Relaxed structures from a DFT study of F on O's site next to O on N's site in Si2N2O (Cmc21)

They can include metastable forms and reference structures, such as a clean host or a free molecule. Learned potentials proposed many of the starting structures, and made any amorphous part.

A periodic cell (FN63O32Si64, charge -2), relaxed in DD-r2SCAN (31.1% exact exchange):
160
Lattice="-4.4162 -8.2106 -9.6588 4.4162 8.2106 -9.6588 13.2486 2.7369 0" pbc="T T T"
N 1.953 -0.655 -17.705
N 11.308 2.046 -17.675
N 6.339 2.054 -17.65
O 8.822 1.128 -17.185
O 13.238 3.872 -17.232
Si 1.565 0.857 -16.992
Si 7.263 0.82 -16.907
Si 10.384 0.807 -16.934
Si 11.689 3.552 -16.925
N 1.948 0.746 -15.382
N 10.715 0.686 -15.264
N 2.493 3.42 -15.254
N 11.283 3.437 -15.275
N 2.43 -1.945 -15.215
N 6.921 0.674 -15.235
N 6.359 3.401 -15.223
O -0.074 -1.112 -14.934
O 4.43 1.595 -14.809
O 8.841 -1.171 -14.744
O 8.833 4.346 -14.681
Si 7.287 -0.831 -14.487
Si 10.397 -0.816 -14.508
Si 1.438 -0.636 -14.477
Si 2.851 1.885 -14.509
Si 5.972 1.898 -14.488
Si 11.652 1.931 -14.533
Si 7.263 4.639 -14.467
Si 10.403 4.663 -14.474
N 2.522 1.865 -12.856
N 11.272 2.099 -12.879
N 6.4 -3.436 -12.824
N 2.438 -3.242 -12.766
N 6.955 -0.691 -12.815
N 10.774 -0.652 -12.847
N 6.338 2.039 -12.82
N 6.86 4.777 -12.81
N 10.805 4.808 -12.821
N 15.172 7.448 -12.83
O 13.31 3.902 -12.396
O 0.012 -4.341 -12.308
O 4.515 -1.652 -12.277
Si 1.554 0.261 -12.273
O 8.831 1.153 -12.276
O 4.368 3.803 -12.301
O 8.835 6.577 -12.332
Si -1.554 -4.62 -12.093
Si 1.596 -4.544 -12.051
Si 6.054 -1.938 -12.059
Si 7.27 0.821 -12.057
Si 10.411 0.861 -12.09
Si 2.795 3.375 -12.109
Si 5.932 3.537 -12.061
Si 11.791 3.568 -12.101
Si 7.271 6.276 -12.08
Si 10.408 6.296 -12.08
Si 2.917 -1.679 -11.941
F 0.524 -1.112 -11.833
N -1.942 -4.769 -10.439
N 1.952 -4.766 -10.386
N 6.917 -4.821 -10.417
N 6.419 -2.085 -10.397
N 1.811 0.604 -10.393
N 6.866 0.679 -10.396
N 10.794 0.701 -10.43
N 2.429 3.341 -10.435
N 6.329 3.411 -10.394
N 11.384 3.409 -10.414
N 6.918 6.142 -10.417
N 10.76 6.156 -10.411
N 15.215 8.844 -10.422
N 11.313 8.905 -10.408
N 2.568 -2.053 -10.27
O 0.007 -6.581 -9.929
O 4.453 -3.924 -9.87
O 8.844 -1.087 -9.879
O 4.365 1.577 -9.881
O 8.845 4.313 -9.889
O 4.435 7.064 -9.924
O 13.236 7.089 -9.898
Si -1.557 -6.266 -9.7
Si 1.568 -6.27 -9.664
Si 6.008 -3.577 -9.658
Si 10.415 -0.789 -9.67
Si 2.751 1.814 -9.704
Si 10.423 4.632 -9.673
Si 14.817 7.339 -9.686
Si 5.999 7.387 -9.688
Si 11.676 7.396 -9.662
Si 16.115 10.094 -9.674
Si 2.897 -3.557 -9.612
Si 1.534 -0.859 -9.595
Si 7.274 -0.811 -9.64
Si 5.92 1.911 -9.641
Si 11.706 1.909 -9.615
Si 7.277 4.642 -9.646
O -0.023 -1.287 -9.49
N -1.945 -6.102 -8.06
N 6.364 -3.411 -7.998
N 6.881 -0.668 -7.982
N 10.784 -0.648 -8.004
N 2.451 2.044 -8.004
N 6.33 2.079 -7.977
N 11.201 2.107 -7.983
N 6.893 4.825 -7.984
N 10.771 4.814 -8.001
N 11.297 7.536 -7.998
N 15.179 7.515 -8.018
N 2.527 -3.445 -7.939
N 1.963 -0.68 -7.924
O 0.012 -4.329 -7.48
O 4.427 -1.612 -7.451
O 8.801 1.118 -7.464
O 4.41 3.876 -7.487
O 8.821 6.621 -7.459
O 13.226 3.842 -7.414
Si -1.556 -4.634 -7.254
Si 2.847 3.538 -7.271
Si 1.57 -4.657 -7.225
Si 2.863 -1.921 -7.216
Si 5.985 -1.92 -7.235
Si 1.558 0.812 -7.225
Si 7.237 0.837 -7.229
Si 10.369 0.833 -7.232
Si 5.977 3.595 -7.22
Si 11.65 3.566 -7.225
Si 7.244 6.342 -7.212
Si 10.382 6.302 -7.24
N 2.484 -2.068 -5.55
N 6.35 -2.042 -5.57
N 1.953 0.688 -5.557
N 6.886 0.716 -5.561
N 10.761 0.669 -5.574
N 2.489 3.422 -5.595
N 11.255 3.409 -5.566
N 10.772 6.152 -5.577
N 6.349 3.494 -5.549
O -0.002 -1.106 -5.077
O 8.818 -1.114 -5.085
O 4.441 1.641 -5.027
O 8.788 4.425 -5.009
Si 1.569 -0.818 -4.828
Si 7.259 -0.795 -4.823
Si 10.394 -0.849 -4.834
Si 2.868 1.933 -4.829
Si 11.674 1.909 -4.833
Si 6.005 1.986 -4.801
Si 10.365 4.664 -4.809
Si 7.219 4.796 -4.766
N 1.948 -0.683 -3.165
N 6.875 -0.64 -3.163
N 11.329 2.014 -3.163
N 2.479 2.081 -3.171
N 6.415 2.144 -3.147
O 13.262 3.845 -2.668
O 8.859 1.103 -2.645
Si 1.58 0.826 -2.432
Si 10.422 0.75 -2.425
Si 7.282 0.858 -2.41
Si 11.702 3.521 -2.421
N 1.953 0.685 -0.775

A periodic cell (FN63O32Si64, charge +2), relaxed in r2SCAN:
160
Lattice="-4.4423 -8.2515 -9.7119 4.4423 8.2515 -9.7119 13.327 2.7505 0" pbc="T T T"
N 1.918 -0.692 -17.739
N 6.379 2.078 -17.748
N 11.392 2.066 -17.745
O 8.884 1.163 -17.253
O 13.332 3.915 -17.234
Si 1.573 0.845 -17.011
Si 7.315 0.842 -17.001
Si 10.452 0.827 -16.999
Si 11.758 3.577 -16.992
O 2.448 -2.082 -15.336
N 1.976 0.659 -15.336
N 6.956 0.695 -15.321
N 10.826 0.68 -15.324
N 2.499 3.423 -15.325
N 6.381 3.442 -15.316
N 11.407 3.432 -15.314
O 0.009 -1.207 -14.818
O 8.895 -1.161 -14.795
O 4.455 1.574 -14.815
O 8.891 4.331 -14.815
Si 1.525 -0.773 -14.563
Si 7.335 -0.808 -14.585
Si 10.468 -0.83 -14.564
Si 2.895 1.932 -14.568
Si 6.023 1.934 -14.566
Si 11.742 1.916 -14.568
Si 7.323 4.675 -14.56
Si 10.459 4.671 -14.563
N 6.371 -3.451 -12.893
N 2.491 -3.425 -12.912
N 1.996 -0.672 -12.923
N 6.922 -0.664 -12.903
N 10.832 -0.683 -12.892
N 2.515 2.067 -12.896
N 6.378 2.073 -12.887
N 11.393 2.062 -12.894
N 6.952 4.819 -12.884
N 10.834 4.82 -12.89
N 15.257 7.56 -12.894
O 0.003 -4.327 -12.398
F 4.439 -1.631 -12.362
O 8.886 1.147 -12.399
O 4.441 3.918 -12.392
O 13.339 3.866 -12.418
O 8.885 6.667 -12.392
Si -1.572 -4.673 -12.138
Si 1.55 -4.701 -12.128
Si 2.727 -1.954 -12.109
Si 6.205 -1.962 -12.118
Si 10.459 0.825 -12.138
Si 1.579 0.859 -12.129
Si 7.319 0.857 -12.128
Si 2.874 3.588 -12.136
Si 6.009 3.59 -12.136
Si 11.756 3.577 -12.141
Si 7.318 6.334 -12.137
Si 10.454 6.332 -12.139
N -1.932 -4.817 -10.465
N 1.946 -4.816 -10.468
N 6.94 -4.826 -10.464
N 2.497 -2.064 -10.457
N 6.393 -2.066 -10.456
N 1.944 0.677 -10.467
N 6.949 0.685 -10.46
N 10.82 0.684 -10.464
N 2.501 3.428 -10.465
N 6.371 3.435 -10.456
N 11.398 3.438 -10.464
N 6.954 6.185 -10.452
N 10.811 6.188 -10.461
N 11.394 8.938 -10.465
N 15.257 8.928 -10.465
O 0.004 -6.662 -9.975
O 4.443 -3.882 -9.984
O -0.001 -1.168 -9.972
O 8.887 -1.168 -9.972
O 4.441 1.575 -9.965
O 4.435 7.082 -9.966
O 13.32 7.078 -9.958
O 8.884 4.328 -9.947
Si -1.564 -6.329 -9.718
Si 1.572 -6.335 -9.708
Si 2.874 -3.592 -9.693
Si 6.015 -3.596 -9.699
Si 1.552 -0.813 -9.687
Si 7.334 -0.812 -9.69
Si 10.46 -0.83 -9.713
Si 2.875 1.924 -9.705
Si 6.006 1.92 -9.71
Si 11.752 1.921 -9.712
Si 7.317 4.665 -9.718
Si 10.456 4.673 -9.713
Si 6 7.419 -9.725
Si 11.753 7.422 -9.714
Si 14.889 7.415 -9.71
Si 16.191 10.159 -9.708
N -1.923 -6.188 -8.039
N 2.505 -3.428 -8.033
N 6.381 -3.435 -8.034
N 1.935 -0.679 -8.027
N 6.947 -0.683 -8.029
N 10.818 -0.687 -8.038
N 2.502 2.066 -8.034
N 6.378 2.065 -8.035
N 11.387 2.067 -8.039
N 6.95 4.817 -8.019
N 10.808 4.825 -8.031
N 11.37 7.58 -8.039
N 15.26 7.567 -8.037
O 0 -4.329 -7.533
O 4.443 -1.587 -7.547
O 8.884 1.168 -7.537
O 4.437 3.922 -7.537
O 13.319 3.918 -7.526
O 8.872 6.681 -7.399
Si -1.567 -4.667 -7.287
Si 1.567 -4.664 -7.277
Si 2.875 -1.915 -7.273
Si 6.009 -1.921 -7.277
Si 1.563 0.836 -7.272
Si 7.319 0.829 -7.279
Si 10.454 0.826 -7.286
Si 2.863 3.58 -7.284
Si 5.995 3.566 -7.299
Si 11.75 3.578 -7.289
Si 7.314 6.335 -7.348
Si 10.472 6.337 -7.275
N 2.511 -2.063 -5.601
N 6.378 -2.067 -5.606
N 1.934 0.685 -5.601
N 6.951 0.689 -5.606
N 10.822 0.675 -5.612
N 2.508 3.433 -5.608
N 6.368 3.443 -5.614
N 11.362 3.423 -5.612
N 10.855 6.192 -5.604
O -0.002 -1.154 -5.113
O 8.882 -1.168 -5.114
O 4.439 1.594 -5.11
O 8.873 4.474 -5.121
Si 7.316 -0.832 -4.853
Si 10.449 -0.835 -4.858
Si 2.866 1.921 -4.853
Si 6.002 1.904 -4.854
Si 11.755 1.907 -4.86
Si 10.483 4.685 -4.874
Si 1.569 -0.83 -4.85
Si 7.308 4.612 -4.849
N 1.929 -0.685 -3.171
N 6.947 -0.681 -3.18
N 2.508 2.066 -3.176
N 6.392 2.072 -3.187
N 11.389 2.055 -3.184
O 8.886 1.172 -2.688
O 13.321 3.924 -2.676
Si 1.569 0.83 -2.425
Si 7.323 0.823 -2.426
Si 10.449 0.819 -2.428
Si 11.768 3.543 -2.421
N 1.933 0.683 -0.745

A periodic cell (FN63O32Si64), relaxed in r2SCAN:
160
Lattice="-4.4423 -8.2515 -9.7119 4.4423 8.2515 -9.7119 13.327 2.7505 0" pbc="T T T"
N 6.392 2.089 -17.77
N 1.935 -0.694 -17.739
N 11.394 2.071 -17.745
O 8.879 1.168 -17.22
O 13.338 3.91 -17.236
Si 1.579 0.818 -16.982
Si 7.303 0.839 -16.996
Si 10.455 0.842 -16.984
Si 11.768 3.577 -16.986
N 2.505 -2.096 -15.303
N 1.952 0.666 -15.309
N 6.911 0.682 -15.328
N 10.842 0.679 -15.315
N 2.495 3.435 -15.327
N 6.389 3.443 -15.341
N 11.41 3.419 -15.31
O 8.843 -1.133 -14.762
O 4.431 1.608 -14.81
O 8.895 4.335 -14.805
O 0.039 -1.164 -14.67
Si 7.255 -0.83 -14.556
Si 10.428 -0.824 -14.554
Si 2.859 1.93 -14.561
Si 6.002 1.939 -14.576
Si 7.321 4.676 -14.573
Si 10.47 4.659 -14.562
Si 1.633 -0.842 -14.504
Si 11.774 1.908 -14.538
O 2.456 -3.571 -12.979
N 6.354 -3.451 -12.895
N 2.154 -0.66 -12.878
N 6.778 -0.693 -12.903
N 10.811 -0.686 -12.886
N 2.472 2.108 -12.895
N 6.369 2.085 -12.903
N 11.321 2.062 -12.885
N 6.94 4.824 -12.901
N 10.852 4.813 -12.888
N 15.259 7.59 -12.896
O -0.004 -4.314 -12.407
O 8.821 1.067 -12.389
O 13.345 3.786 -12.442
O 4.434 3.928 -12.367
O 8.894 6.648 -12.398
Si 1.55 -4.694 -12.169
Si -1.576 -4.665 -12.14
Si 5.85 -1.97 -12.144
Si 1.601 0.831 -12.142
Si 7.232 0.805 -12.141
Si 10.405 0.815 -12.132
Si 2.858 3.604 -12.132
Si 6.008 3.59 -12.138
Si 11.763 3.553 -12.14
Si 7.32 6.33 -12.141
Si 10.464 6.321 -12.14
Si 3.47 -1.375 -11.928
F 4.248 0.01 -11.562
N -1.955 -4.815 -10.467
N 1.957 -4.773 -10.508
N 6.973 -4.809 -10.46
N 6.323 -2.071 -10.469
N 2.679 -1.968 -10.464
N 6.895 0.683 -10.461
N 10.804 0.685 -10.461
N 6.399 3.438 -10.47
N 11.426 3.429 -10.458
N 2.469 3.462 -10.465
N 6.961 6.185 -10.463
N 10.825 6.183 -10.464
N 11.376 8.948 -10.473
N 15.253 8.957 -10.464
N 1.892 0.727 -10.445
O 0.007 -6.613 -9.981
O 4.46 -3.967 -9.96
O 0.032 -1.216 -9.975
O 8.852 -1.158 -9.98
O 8.899 4.33 -9.965
O 4.449 7.081 -9.959
O 13.31 7.119 -9.956
Si 2.908 -3.532 -9.756
O 4.416 1.724 -9.838
Si -1.571 -6.324 -9.712
Si 1.581 -6.292 -9.732
Si 6.018 -3.591 -9.703
Si 1.596 -0.816 -9.721
Si 7.275 -0.831 -9.726
Si 10.426 -0.832 -9.715
Si 6.003 1.942 -9.697
Si 11.784 1.9 -9.719
Si 2.831 1.965 -9.688
Si 7.328 4.67 -9.712
Si 10.47 4.664 -9.716
Si 6.02 7.417 -9.707
Si 11.739 7.437 -9.711
Si 14.879 7.449 -9.706
Si 16.208 10.177 -9.709
N 2.489 -3.407 -8.079
N -1.93 -6.195 -8.034
N 6.39 -3.438 -8.031
N 1.937 -0.664 -8.037
N 6.941 -0.688 -8.041
N 10.808 -0.695 -8.042
N 2.452 2.096 -8.019
N 6.398 2.071 -8.032
N 11.4 2.053 -8.045
N 6.941 4.811 -8.037
N 10.817 4.812 -8.039
N 11.37 7.576 -8.037
N 15.256 7.586 -8.033
O -0.004 -4.333 -7.539
O 4.445 -1.594 -7.531
O 8.887 1.158 -7.53
O 4.427 3.91 -7.517
O 13.309 3.911 -7.527
O 8.873 6.654 -7.53
Si -1.573 -4.675 -7.288
Si 1.574 -4.651 -7.306
Si 2.869 -1.91 -7.297
Si 6.014 -1.926 -7.281
Si 1.551 0.837 -7.276
Si 7.317 0.823 -7.288
Si 10.457 0.821 -7.29
Si 2.85 3.594 -7.271
Si 5.999 3.572 -7.29
Si 11.745 3.569 -7.289
Si 7.305 6.317 -7.274
Si 10.445 6.325 -7.29
N 2.506 -2.065 -5.619
N 6.387 -2.08 -5.607
N 1.92 0.686 -5.602
N 6.936 0.669 -5.614
N 10.826 0.681 -5.615
N 2.471 3.438 -5.599
N 6.365 3.413 -5.619
N 11.372 3.422 -5.615
N 10.798 6.168 -5.614
O -0.001 -1.166 -5.101
O 8.885 -1.161 -5.11
O 4.42 1.587 -5.128
O 8.864 4.313 -5.053
Si 1.57 -0.832 -4.855
Si 7.315 -0.838 -4.857
Si 10.453 -0.826 -4.857
Si 2.853 1.925 -4.856
Si 5.992 1.899 -4.869
Si 11.755 1.916 -4.855
Si 7.292 4.636 -4.866
Si 10.443 4.653 -4.857
N 1.945 -0.682 -3.18
N 6.954 -0.692 -3.181
N 6.347 2.04 -3.189
N 2.512 2.068 -3.175
N 11.39 2.074 -3.181
O 8.873 1.181 -2.684
O 13.331 3.918 -2.686
Si 1.574 0.829 -2.426
Si 7.307 0.824 -2.434
Si 10.445 0.846 -2.428
Si 11.761 3.585 -2.427
N 1.946 0.68 -0.75

A periodic cell (FN63O32Si64, charge -2), relaxed in r2SCAN:
160
Lattice="-4.4423 -8.2515 -9.7119 4.4423 8.2515 -9.7119 13.327 2.7505 0" pbc="T T T"
N 1.957 -0.66 -17.798
N 11.383 2.054 -17.77
N 6.369 2.063 -17.744
O 8.875 1.152 -17.287
O 13.317 3.909 -17.336
Si 1.573 0.863 -17.083
Si 7.309 0.827 -16.999
Si 10.445 0.812 -17.026
Si 11.761 3.572 -17.017
N 1.951 0.753 -15.462
N 11.36 3.455 -15.356
N 2.452 -1.953 -15.296
N 6.97 0.68 -15.316
N 10.772 0.691 -15.346
N 2.516 3.441 -15.336
N 6.389 3.42 -15.303
O -0.072 -1.136 -15.016
O 4.456 1.586 -14.901
O 8.894 -1.194 -14.835
O 8.886 4.349 -14.769
Si 7.333 -0.836 -14.566
Si 10.457 -0.821 -14.587
Si 1.447 -0.64 -14.552
Si 2.87 1.894 -14.588
Si 6.005 1.906 -14.566
Si 11.723 1.939 -14.61
Si 10.465 4.684 -14.553
Si 7.309 4.66 -14.544
N 6.427 -3.455 -12.89
N 7.006 -0.697 -12.883
N 10.829 -0.657 -12.914
N 2.545 1.874 -12.924
N 6.366 2.046 -12.887
N 11.341 2.109 -12.948
N 6.908 4.798 -12.877
N 10.864 4.83 -12.888
N 15.255 7.484 -12.898
N 2.461 -3.26 -12.834
O 13.391 3.931 -12.469
O 0.011 -4.346 -12.385
O 4.539 -1.632 -12.358
O 8.881 1.177 -12.351
O 4.393 3.84 -12.375
O 8.887 6.627 -12.408
Si 1.564 0.26 -12.342
Si -1.562 -4.641 -12.158
Si 10.469 0.867 -12.155
Si 2.814 3.394 -12.174
Si 11.862 3.586 -12.166
Si 1.604 -4.565 -12.117
Si 6.085 -1.945 -12.125
Si 7.313 0.827 -12.122
Si 5.966 3.556 -12.126
Si 7.316 6.308 -12.144
Si 10.469 6.329 -12.145
Si 2.932 -1.682 -12.007
F 0.519 -1.13 -11.907
N -1.946 -4.79 -10.493
N 6.965 -4.843 -10.471
N 6.445 -2.093 -10.451
N 10.85 0.707 -10.484
N 2.45 3.358 -10.49
N 11.458 3.428 -10.468
N 6.967 6.175 -10.471
N 10.816 6.188 -10.465
N 15.298 8.89 -10.477
N 11.387 8.951 -10.462
N 1.955 -4.787 -10.44
N 1.814 0.608 -10.446
N 6.913 0.683 -10.45
N 6.36 3.43 -10.448
N 2.591 -2.061 -10.323
O 0.007 -6.632 -9.993
O 8.898 4.318 -9.952
O 4.461 7.082 -9.987
O 13.314 7.107 -9.962
O 4.477 -3.961 -9.934
O 8.896 -1.111 -9.943
O 4.391 1.568 -9.944
Si -1.564 -6.299 -9.753
Si 2.768 1.82 -9.756
Si 1.576 -6.303 -9.716
Si 2.915 -3.576 -9.663
Si 6.04 -3.597 -9.711
Si 7.318 -0.817 -9.693
Si 10.474 -0.794 -9.722
Si 5.953 1.918 -9.693
Si 11.778 1.917 -9.666
Si 7.322 4.663 -9.698
Si 10.484 4.653 -9.725
Si 6.033 7.422 -9.739
Si 11.747 7.431 -9.714
Si 14.903 7.373 -9.738
Si 16.213 10.143 -9.726
Si 1.543 -0.866 -9.644
O -0.022 -1.313 -9.545
N -1.948 -6.134 -8.101
N 15.261 7.55 -8.059
N 2.55 -3.464 -7.978
N 6.393 -3.431 -8.039
N 1.968 -0.686 -7.962
N 6.93 -0.674 -8.023
N 10.84 -0.653 -8.045
N 2.474 2.052 -8.044
N 6.359 2.087 -8.017
N 11.275 2.116 -8.024
N 6.941 4.846 -8.025
N 10.828 4.837 -8.041
N 11.373 7.572 -8.039
O 0.013 -4.333 -7.53
O 4.454 -1.602 -7.501
O 8.853 1.142 -7.515
O 4.436 3.913 -7.538
O 13.305 3.879 -7.463
O 8.874 6.672 -7.51
Si -1.563 -4.654 -7.293
Si 1.578 -4.678 -7.263
Si 2.883 -1.93 -7.253
Si 6.019 -1.929 -7.273
Si 1.566 0.818 -7.262
Si 7.282 0.843 -7.268
Si 10.428 0.839 -7.271
Si 2.866 3.557 -7.309
Si 6.01 3.614 -7.259
Si 11.722 3.586 -7.263
Si 10.442 6.336 -7.279
Si 7.289 6.374 -7.25
N 2.507 -2.077 -5.576
N 6.381 -2.051 -5.598
N 1.957 0.694 -5.583
N 6.935 0.721 -5.589
N 10.816 0.675 -5.601
N 2.512 3.441 -5.622
N 11.33 3.429 -5.593
N 6.378 3.513 -5.577
N 10.829 6.186 -5.604
O -0.002 -1.129 -5.114
O 8.871 -1.138 -5.122
O 4.467 1.63 -5.063
O 8.839 4.43 -5.046
Si 10.454 -0.854 -4.86
Si 1.576 -0.824 -4.852
Si 2.886 1.94 -4.853
Si 11.745 1.917 -4.859
Si 7.305 -0.801 -4.849
Si 6.039 1.994 -4.827
Si 10.425 4.686 -4.835
Si 7.263 4.818 -4.791
N 1.952 -0.689 -3.178
N 6.924 -0.645 -3.177
N 11.404 2.023 -3.177
N 2.501 2.089 -3.185
N 6.446 2.153 -3.162
O 8.912 1.126 -2.667
O 13.34 3.883 -2.691
Si 1.587 0.832 -2.444
Si 10.483 0.756 -2.437
Si 7.327 0.864 -2.422
Si 11.772 3.541 -2.433
N 1.957 0.69 -0.776
